Relaxed structures from a DFT study of the aqueous oxidation of the Si-Si bond of Si(OH)3-SiH3 (a cluster model of silicon) by H2O2 with HCl; 3 further explicit waters, its parts already together, multistep oxidation

They can include metastable forms and fragments. Learned potentials proposed many of the starting structures.

The reactants' complex (1 Cl, 15 H, 8 O and 2 Si atoms, singlet), relaxed in B3LYP-D4 in a continuum of water:
26
pbc="F F F"
O 1.144 -0.811 0.069
Si 2.035 0.568 0.006
O 3.302 0.309 -1.009
O 1.079 1.681 -0.771
Si 2.692 1.313 2.13
O -1.871 1.722 0.716
O -1.599 1.557 -0.685
Cl -1.025 -0.857 2.209
O -0.122 -1.895 -2.11
O -3.215 -2.088 0.375
O -2.351 -0.762 -1.631
H 0.438 -0.885 0.768
H 4.034 -0.261 -0.723
H 1.421 2.574 -0.938
H 1.502 1.667 2.943
H 3.558 2.514 1.991
H 3.459 0.248 2.828
H -2.759 -1.301 -0.851
H -1.611 0.851 1.123
H -0.607 1.645 -0.748
H 0.432 -1.541 -1.373
H 0.299 -1.583 -2.927
H -2.588 -1.76 1.066
H -4.096 -1.816 0.676
H -1.46 -1.23 -1.881
H -2.092 0.143 -1.256

The products' complex (1 Cl, 15 H, 8 O and 2 Si atoms, singlet), relaxed in B3LYP-D4 in a continuum of water:
26
pbc="F F F"
O -1.589 -0.127 -0.528
Si -1.323 0.889 0.728
O -1.001 2.4 0.23
O -2.619 0.885 1.719
Si 0.142 -0.509 3.072
O -0.091 0.309 1.644
O 2.318 0.414 -0.006
Cl 1.335 2.869 -1.736
O -0.118 0.348 -2.783
O 1.479 -1.361 -1.628
O -0.388 -2.643 -0.423
H -1.162 0.067 -1.4
H -0.257 2.58 -0.401
H -3.496 1.097 1.368
H -0.304 0.328 4.209
H -0.622 -1.779 3.049
H 1.591 -0.785 3.172
H 1.624 0.419 0.683
H 2.147 1.238 -0.523
H 0.326 1.221 -2.625
H 0.899 -0.778 -2.218
H -0.421 0.347 -3.704
H 1.879 -0.689 -0.944
H 0.811 -1.949 -1.111
H -0.967 -1.852 -0.326
H -0.195 -2.939 0.481

An intermediate (1 Cl, 15 H, 8 O and 2 Si atoms, singlet), relaxed in B3LYP-D4 in a continuum of water:
26
pbc="F F F"
O -0.695 2.395 0.826
Si 0.008 0.745 0.287
O -1.333 0.033 0.917
O -0.03 1.325 -1.262
Si 1.967 0.889 1.572
O 0.694 -0.955 -0.499
O 1.224 -1.922 0.413
Cl -1.36 -2.998 1.581
O -2.291 -3.608 -1.336
O 0.574 4.554 0.302
O -0.34 -2.144 -2.399
H -0.186 3.262 0.618
H -1.364 -0.94 1.07
H 0.449 0.836 -1.947
H 3.146 0.337 0.857
H 2.247 2.316 1.888
H 1.803 0.167 2.861
H 0.242 -1.494 -1.32
H 0.407 -2.343 0.813
H -1.075 2.456 1.718
H -2.1 -3.452 -0.38
H -3.172 -3.23 -1.483
H 0.452 4.824 -0.623
H 1.531 4.414 0.399
H 0.294 -2.75 -2.815
H -1.09 -2.715 -2.059

An intermediate (1 Cl, 15 H, 8 O and 2 Si atoms, singlet), relaxed in B3LYP-D4 in a continuum of water:
26
pbc="F F F"
O 1.107 0.662 0.111
Si -0.442 1.157 -0.344
O -0.723 -0.781 -0.575
O -1.595 0.988 0.862
Si -1.003 1.43 -2.61
O -0.186 2.882 -0.206
O 0.214 3.3 1.142
Cl 1.992 -3.784 0.76
O -1.025 -0.921 2.769
O 1.371 -1.144 1.948
O 0.963 -2.313 -1.766
H 1.738 1.384 0.257
H -1.623 -1.109 -0.734
H -1.894 1.82 1.261
H -1.027 2.84 -3.077
H -2.343 0.832 -2.864
H -0.016 0.683 -3.437
H 1.368 -2.821 -1.017
H 1.08 3.711 0.97
H 1.341 -0.463 1.192
H -1.343 -0.256 2.108
H -1.565 -1.713 2.62
H 0.407 -1.147 2.333
H 1.57 -2.06 1.544
H 1.695 -1.813 -2.161
H -0.06 -1.364 -1.088
